Relaxed structures from a DFT study of a Si dangling bond (backed by two Si and one O) near the interface of La-doped HfO2/SiO2 on Si(001)

They can include metastable forms and reference structures, such as a clean host or a free molecule. Learned potentials proposed many of the starting structures, and made any amorphous part.

A periodic cell (H7Hf58La8O256Si244, net moment 1 μB), relaxed in HSE06:
573
Lattice="10.8885 10.8885 0 -10.8885 10.8885 0 -0.2157 0.2866 38.3443" pbc="T T T"
Si -3.541 12.389 0.158
Si 7.347 12.389 0.158
Si -4.465 6.605 0.34
Si 6.423 6.604 0.34
Si -7.339 9.475 0.299
Si 3.549 9.474 0.299
Si -1.643 3.967 0.468
Si 4.297 4.355 0.529
Si 1.631 7.022 0.469
Si -0.957 10.039 0.527
Si 9.931 10.039 0.526
Si -1.643 14.855 0.468
Si 4.297 15.244 0.529
Si 1.631 17.91 0.469
Si 0.677 0.954 0.63
Si 0.677 11.842 0.631
Si -5.58 8.325 1.533
Si 5.308 8.324 1.533
Si -5.357 13.517 1.509
Si 5.532 13.517 1.509
Si -2.874 5.509 1.71
Si -0.016 8.217 1.674
Si -2.874 16.398 1.711
Si -0.016 19.106 1.675
Si -0.14 2.781 1.83
Si -8.389 10.929 1.784
Si 2.5 10.929 1.784
Si -2.653 10.982 1.813
Si 8.236 10.982 1.813
Si -0.14 13.669 1.83
Si 2.763 5.527 1.86
Si 2.763 16.416 1.86
Si -6.853 12.307 2.939
Si 4.035 12.307 2.939
Si -1.45 6.879 2.994
Si -4.17 9.597 2.964
Si 6.718 9.597 2.964
Si -4.16 14.946 3.042
Si 6.729 14.945 3.041
Si -1.451 17.767 2.994
Si 1.31 4.145 3.083
Si -6.815 6.982 3.111
Si 4.074 6.981 3.111
Si 1.31 15.034 3.083
Si 1.257 9.538 3.176
Si 1.257 20.427 3.176
Si -1.454 1.486 3.255
Si -1.454 12.375 3.255
Si 2.695 2.767 4.383
Si -5.489 5.501 4.386
Si -0.088 5.524 4.39
Si 5.399 5.501 4.387
Si -2.808 8.236 4.359
Si 8.079 8.236 4.36
Si -5.531 10.95 4.354
Si 5.358 10.95 4.354
Si 2.694 13.655 4.383
Si -0.088 16.412 4.39
Si 2.663 8.232 4.501
Si -0.075 10.946 4.501
Si 10.814 10.946 4.501
Si -2.844 13.709 4.532
Si 8.045 13.709 4.532
Si 2.662 19.12 4.501
Si 4.012 4.161 5.747
Si 4.012 15.05 5.745
Si 1.333 1.422 5.792
Si -1.428 4.186 5.8
Si -4.123 6.854 5.753
Si 1.273 6.854 5.79
Si 6.765 6.854 5.754
Si -6.858 9.618 5.788
Si -1.469 9.578 5.778
Si 4.031 9.617 5.788
Si 9.419 9.578 5.778
Si -4.21 12.297 5.794
Si 1.333 12.31 5.792
Si 6.678 12.297 5.793
Si -1.428 15.074 5.8
Si 1.273 17.743 5.79
Si -0.064 2.797 7.122
Si 2.644 5.491 7.126
Si -5.5 8.223 7.111
Si -0.083 8.237 7.134
Si 5.388 8.222 7.112
Si -2.817 10.94 7.127
Si 8.071 10.939 7.128
Si -5.547 13.689 7.138
Si -0.064 13.685 7.122
Si 5.342 13.689 7.137
Si 2.645 16.379 7.124
Si -0.084 19.126 7.134
Si -2.776 5.533 7.164
Si -8.211 10.956 7.166
Si 2.677 10.955 7.166
Si -2.777 16.421 7.165
Si 1.29 4.144 8.491
Si -1.421 6.894 8.514
Si 4.014 6.862 8.47
Si -4.158 9.585 8.489
Si 1.293 9.586 8.501
Si 6.731 9.585 8.49
Si -6.885 12.336 8.52
Si -1.445 12.311 8.466
Si 4.004 12.336 8.518
Si 9.444 12.311 8.466
Si -4.158 15.036 8.49
Si 1.291 15.033 8.489
Si 6.731 15.037 8.488
Si -1.422 17.783 8.514
Si 4.015 17.751 8.467
Si 1.293 20.475 8.5
Si -0.059 0.098 9.836
Si -0.05 5.524 9.842
Si 5.37 5.512 9.848
Si -5.493 10.975 9.841
Si -0.059 10.986 9.836
Si 5.395 10.976 9.839
Si -2.823 13.643 9.846
Si 8.065 13.643 9.844
Si -0.048 16.412 9.839
Si 5.37 16.401 9.845
Si 2.618 2.784 9.867
Si -2.796 8.245 9.854
Si 2.659 8.204 9.854
Si 8.091 8.244 9.857
Si 2.618 13.673 9.865
Si 2.659 19.093 9.851
Si -1.423 4.126 11.125
Si -1.419 15.014 11.122
Si 1.317 6.835 11.248
Si -4.149 6.873 11.204
Si -6.855 9.608 11.154
Si -1.438 9.642 11.166
Si 4.034 9.61 11.153
Si 9.45 9.643 11.167
Si -6.889 15.022 11.187
Si 3.999 15.022 11.185
Si 1.318 17.723 11.244
Si -4.151 17.759 11.21
Si 1.27 1.446 11.258
Si -4.188 12.318 11.278
Si 1.271 12.334 11.257
Si 6.699 12.319 11.276
Si -2.786 5.428 12.48
Si -5.5 8.283 12.529
Si -0.078 8.279 12.486
Si 5.389 8.286 12.532
Si -8.183 10.953 12.538
Si 2.705 10.953 12.537
Si -2.781 16.316 12.48
Si -0.075 19.168 12.483
Si -0.123 2.846 12.588
Si 2.674 5.415 12.616
Si -2.757 10.974 12.595
Si 8.132 10.977 12.593
Si -5.632 13.671 12.63
Si -0.122 13.734 12.587
Si 5.258 13.672 12.628
Si 2.676 16.306 12.613
Si -1.405 6.822 13.745
Si -1.399 17.711 13.742
Si -6.839 6.88 13.843
Si 4.042 6.883 13.844
Si -9.591 9.636 13.838
Si 1.296 9.637 13.837
Si -4.123 9.61 13.934
Si 6.768 9.614 13.933
Si -4.187 15.028 13.885
Si 6.695 15.038 13.886
Si -1.466 1.51 13.985
Si 1.3 4.055 14.049
Si -1.465 12.396 13.983
Si 1.301 14.943 14.047
Si -6.988 12.305 14.083
Si 3.901 12.306 14.081
Si 0.231 5.844 15.119
Si -2.957 7.91 15.08
Si 2.474 8.056 15.104
Si -10.577 11.354 15.075
Si 0.312 11.354 15.075
Si 0.235 16.732 15.119
Si -2.948 18.806 15.075
Si 2.48 18.942 15.101
Si -5.26 5.786 15.179
Si -5.258 16.671 15.163
Si -5.271 11.183 15.272
Si 5.617 11.186 15.271
Si -3.122 13.502 15.313
Si 7.763 13.509 15.312
Si -8.905 13.059 15.409
Si 1.984 13.059 15.408
O 1.346 6.962 15.546
O 1.354 17.846 15.544
O -4.101 6.874 15.633
O -4.098 17.763 15.613
O -4.192 12.329 15.744
O 6.693 12.335 15.743
O -2.03 8.369 16.348
O -2.027 19.259 16.347
H -0.097 10.855 16.404
H 5.023 16.107 16.41
H -0.097 21.742 16.403
O -7.717 8.592 16.476
O 3.167 8.595 16.477
O -0.402 5.423 16.554
O -5.838 10.465 16.626
O 5.05 10.466 16.624
O -0.399 16.313 16.554
O -2.682 3.423 16.666
O -2.674 14.304 16.665
O 2.025 2.348 17.076
O 2.026 13.239 17.075
Si -7.093 9.777 17.363
Si 3.796 9.778 17.362
O -8.232 10.842 17.682
O 2.659 10.846 17.682
Si -1.977 8.308 17.945
Si -1.977 19.197 17.944
Si -0.368 5.626 18.135
Si -0.369 16.516 18.136
Si -2.758 3.969 18.184
Si -2.76 14.858 18.18
Si -8.975 12.139 18.302
Si 1.914 12.141 18.302
O -3.659 16.199 18.34
O -3.65 5.313 18.354
O -1.439 9.731 18.427
O 9.446 9.732 18.43
O -1.003 7.1 18.538
O -3.448 7.975 18.509
O 7.438 7.972 18.502
O -1.002 17.99 18.538
O 0.37 0.806 18.599
O 0.371 11.696 18.599
O -1.275 4.409 18.691
O -1.28 15.302 18.691
O 1.108 5.596 18.783
O -6.574 9.159 18.767
O 4.315 9.16 18.766
O 1.106 16.483 18.786
O -5.69 6.708 19.083
O 5.196 6.708 19.077
O -3.394 13.694 19.077
O 7.496 13.693 19.078
Si -4.072 6.633 19.195
Si -4.075 17.518 19.189
Si -0.576 10.673 19.425
Si 10.311 10.673 19.427
Si -6.611 7.855 19.748
Si 4.277 7.855 19.745
O -8.323 12.574 19.71
O 2.567 12.577 19.71
O -5.188 11.891 19.89
O 5.701 11.892 19.89
O 2.808 7.218 20.01
O 2.808 18.105 20.011
O 3.208 4.659 20.133
Si 2.051 5.78 20.083
O 3.208 15.548 20.133
Si 2.05 16.668 20.085
O 0.325 9.571 20.248
O 0.325 20.459 20.248
Si -4.335 13.185 20.279
Si 6.554 13.185 20.28
O -1.529 11.459 20.426
O 9.36 11.459 20.428
O -3.602 6.669 20.739
O -5.293 14.476 20.676
O 5.597 14.477 20.676
O -3.603 17.552 20.732
O -8.012 9.879 20.869
O 2.877 9.881 20.868
O -5.779 8.475 21.017
O 5.11 8.474 21.014
Hf -6.139 10.604 21.064
Hf 4.749 10.603 21.062
O 0.586 3.109 21.264
O 0.586 13.997 21.264
Si -6.623 15.188 21.306
Si 4.266 15.188 21.306
O 1.06 5.675 21.389
O 1.061 16.563 21.391
La -0.949 7.422 21.5
Si -9.476 9.782 21.477
Si 1.413 9.782 21.477
La -0.949 18.31 21.499
O -1.39 5.02 21.593
O -3.434 13.004 21.615
O 7.455 13.003 21.617
O -1.389 15.908 21.593
O -2.409 9.182 21.662
O 8.478 9.181 21.659
Hf -8.766 12.846 21.662
Hf 2.123 12.846 21.662
Si 0.054 4.428 21.978
Si 0.054 15.315 21.979
O 4.903 5.575 22.063
Hf -2.527 11.181 22.107
Hf 8.361 11.18 22.108
O 4.903 16.463 22.064
O -9.813 11.192 22.223
O 1.076 11.193 22.223
Hf -4.104 8.311 22.331
Hf 6.784 8.31 22.329
O -4.558 10.41 22.329
O 6.33 10.409 22.329
O -6.971 11.809 22.347
O 3.918 11.809 22.346
La -3.565 4.633 22.444
O 1.085 8.551 22.422
O -7.421 14.293 22.375
O 3.468 14.292 22.375
La -3.565 15.521 22.441
O 1.084 19.439 22.422
O -3.072 6.808 23.156
O -3.072 17.697 23.152
O -1.272 11.465 23.546
O 9.616 11.463 23.547
O 0.034 4.174 23.561
O 0.034 15.06 23.562
O 2.644 6.816 23.698
O 2.644 17.706 23.698
O -0.676 7.453 23.764
O -5.599 8.129 23.828
O 5.289 8.128 23.826
O -0.676 18.34 23.764
Hf 4.484 6.364 23.918
O -8.931 12.867 23.918
O 1.958 12.867 23.918
Hf 4.484 17.254 23.918
O -5.095 13.366 24.108
O 5.795 13.366 24.108
Hf -6.898 12.62 24.232
Hf 3.991 12.62 24.231
O -3.337 9.112 24.345
O 7.552 9.111 24.343
O -4.726 5.099 24.421
Hf 1.156 7.879 24.44
O -4.725 15.987 24.42
Hf 1.155 18.767 24.441
Hf 0.459 0.807 24.52
Hf 0.46 11.696 24.52
Hf -2.246 7.482 24.981
O -9.55 9.929 24.956
O 1.338 9.929 24.955
O -6.723 10.786 25.036
O 4.166 10.786 25.036
Hf -2.247 18.369 24.98
Hf -5.02 9.709 25.297
Hf 5.868 9.709 25.295
Hf -0.166 4.306 25.525
O 0.789 6.059 25.453
Hf -0.166 15.194 25.525
O 0.789 16.947 25.453
O -1.889 5.487 25.579
O -1.889 16.375 25.578
O -0.492 2.158 25.735
O -0.492 13.047 25.736
Hf -4.874 14.522 25.763
Hf 6.014 14.522 25.764
O 4.177 5.894 25.861
O 4.176 16.783 25.861
O -6.669 13.566 26.189
O 4.219 13.566 26.189
O 2.231 7.952 26.297
O -1.066 8.479 26.262
O 2.231 18.84 26.297
O -1.066 19.367 26.26
O -3.16 13.864 26.416
O 7.728 13.865 26.417
O -6.08 8.656 26.593
O 4.808 8.656 26.592
Hf -8.116 9.884 26.579
Hf 2.772 9.884 26.578
O -4.221 10.881 26.672
O 6.667 10.88 26.671
O -8.961 11.766 26.739
O 1.927 11.766 26.738
O 1.523 4.03 26.802
Hf 2.316 5.96 26.785
O -3.468 7.384 26.818
O 1.523 14.918 26.802
Hf 2.316 16.848 26.785
O -3.469 18.273 26.817
O -4.572 5.028 27.325
O -4.572 15.916 27.325
Hf -1.706 1.982 27.447
Hf -5.493 6.846 27.362
Hf 5.396 6.846 27.361
Hf -1.706 12.87 27.447
O -1.001 4.095 27.537
Hf -2.591 5.441 27.539
O -1.001 14.983 27.538
Hf -2.59 16.33 27.539
O -1.197 10.912 27.764
O 9.691 10.912 27.763
Hf -7.667 12.855 27.846
Hf 3.221 12.855 27.846
Hf -1.875 8.787 28.024
O -6.808 10.874 27.974
O 4.08 10.874 27.974
Hf -1.874 19.676 28.023
O 3.791 5.962 28.298
O 3.791 16.851 28.298
O 1.089 6.146 28.415
O -9.152 9.562 28.444
O 1.736 9.562 28.444
O 1.089 17.034 28.415
Hf -4.725 11.219 28.557
Hf 6.163 11.219 28.556
O -1.661 6.802 28.696
O -1.662 17.691 28.695
O -0.126 2.142 28.805
Hf 0.691 4.062 28.799
O -0.126 13.03 28.805
Hf 0.691 14.95 28.799
O -3.271 12.668 28.951
O 7.618 12.667 28.95
O -3.47 9.592 29.051
O 7.419 9.591 29.05
O -5.841 12.994 29.077
O 5.047 12.994 29.076
O 2.524 3.374 29.151
Hf -10.528 11.061 29.176
Hf 0.36 11.061 29.177
O 2.524 14.263 29.151
O -5.109 7.212 29.311
O 5.78 7.212 29.311
O -2.865 4.644 29.429
O -2.866 15.533 29.429
O -0.527 9.158 29.505
O -0.527 20.047 29.504
O -8.607 11.808 29.597
O 2.282 11.808 29.597
Hf 1.158 7.737 29.72
Hf 1.159 18.625 29.72
O -7.674 8.01 29.855
O 3.215 8.009 29.854
Hf -7.63 10.033 29.99
Hf 3.258 10.033 29.99
Hf -4.186 14.175 30.144
Hf 6.703 14.174 30.144
Hf 4.133 6.163 30.247
O -5.622 10.196 30.168
O 5.266 10.196 30.168
Hf 4.133 17.051 30.247
O -5.786 15.307 30.527
O 5.102 15.307 30.526
O -0.044 4.63 30.655
Hf -4.419 8.608 30.652
Hf 6.47 8.608 30.652
O -0.044 15.519 30.655
Hf -1.796 5.888 30.805
Hf -1.796 16.777 30.806
O 2.183 5.764 30.851
O -2.772 7.612 30.913
O 2.182 16.653 30.85
O -2.772 18.501 30.913
O -0.167 7.137 31.026
O -0.167 18.026 31.026
O -0.09 0.533 31.177
O 1.499 9.248 31.216
O -0.089 11.422 31.177
La -7.305 13.241 31.161
La 3.583 13.241 31.161
O 1.498 20.136 31.216
O -4.788 12.897 31.664
O 6.1 12.897 31.664
O 1.185 2.897 31.762
O -3.022 4.264 31.839
Si 1.338 4.67 31.808
O -5.77 7.415 31.765
O 5.118 7.415 31.765
O 1.185 13.786 31.762
O -3.022 15.153 31.84
Si 1.338 15.559 31.808
O -7.536 10.893 31.875
O 3.353 10.893 31.875
La -1.11 8.944 32.005
La -1.11 19.833 32.004
Si 0.054 1.786 32.194
Si 0.054 12.675 32.194
O -1.439 2.343 32.312
O -1.439 13.232 32.311
O -3.619 9.577 32.481
O 7.269 9.578 32.48
O 2.946 4.292 32.563
O 2.946 15.181 32.562
O -1.617 6.549 32.937
O -1.617 17.438 32.937
Si -2.405 3.392 33.064
Hf -8.59 9.699 33.078
Hf 2.298 9.7 33.077
Si -2.405 14.28 33.064
O 0.657 5.224 33.156
O 0.658 16.113 33.156
Si -6.249 7.429 33.331
Si 4.639 7.429 33.33
Si -4.856 12.85 33.285
Si 6.032 12.85 33.285
O -7.772 7.939 33.375
O 3.117 7.94 33.375
O -6.066 13.916 33.63
O 4.822 13.915 33.63
O 0.522 1.318 33.696
O 0.522 12.207 33.697
Si 3.978 4.441 33.796
O 4.792 5.857 33.766
O -5.097 11.34 33.812
O 5.791 11.34 33.812
Si 3.978 15.33 33.796
O 4.792 16.745 33.767
Si -0.742 5.607 33.878
O 0.305 9.719 33.883
Si -4.395 9.852 33.885
Si 6.494 9.852 33.885
O -3.506 13.451 33.907
O 7.382 13.452 33.907
Si -0.742 16.495 33.878
O 0.304 20.608 33.883
O -1.573 4.235 34.137
O -5.37 8.555 34.107
O 5.519 8.555 34.107
O -1.573 15.124 34.137
O -7.829 10.673 34.636
O 3.06 10.674 34.636
Si -10.84 11.073 34.783
Si 0.048 11.073 34.783
O 3.264 4.434 35.214
O -3.49 9.88 35.242
O 7.399 9.88 35.241
O 3.262 15.322 35.213
O -0.376 6.182 35.336
O -1.459 11.403 35.273
O 9.429 11.403 35.273
O -0.376 17.07 35.336
Si -8.272 11.292 36.029
Si 2.617 11.292 36.029
O -9.89 10.999 36.09
O 0.998 10.999 36.09
O -8.146 12.906 36.06
O 2.743 12.906 36.06
Si 2.507 3.58 36.338
Si -2.637 10.812 36.255
Si 8.251 10.812 36.255
Si 2.507 14.468 36.338
O 0.966 4.077 36.355
O 0.965 14.965 36.356
Si 0.094 5.414 36.672
Si 0.094 16.302 36.673
O -3.627 11.865 37.042
O 7.261 11.865 37.042
O -7.421 10.632 37.254
O 3.468 10.632 37.254
H -4.048 7.414 37.447
H 6.84 7.414 37.447
O -1.844 9.961 37.391
O 9.045 9.961 37.391
O -1.194 4.977 37.524
O 0.938 6.497 37.499
O -1.195 15.867 37.524
O 0.937 17.386 37.499
H 0.806 1.791 37.657
O 3.172 3.934 37.744
H 0.806 12.679 37.657
O 3.173 14.823 37.743
O -2.873 3.121 38.215
O 5.097 5.755 38.221
O 2.413 8.471 38.246
O -2.873 14.01 38.215
O 5.097 16.643 38.221
O 2.412 19.36 38.247
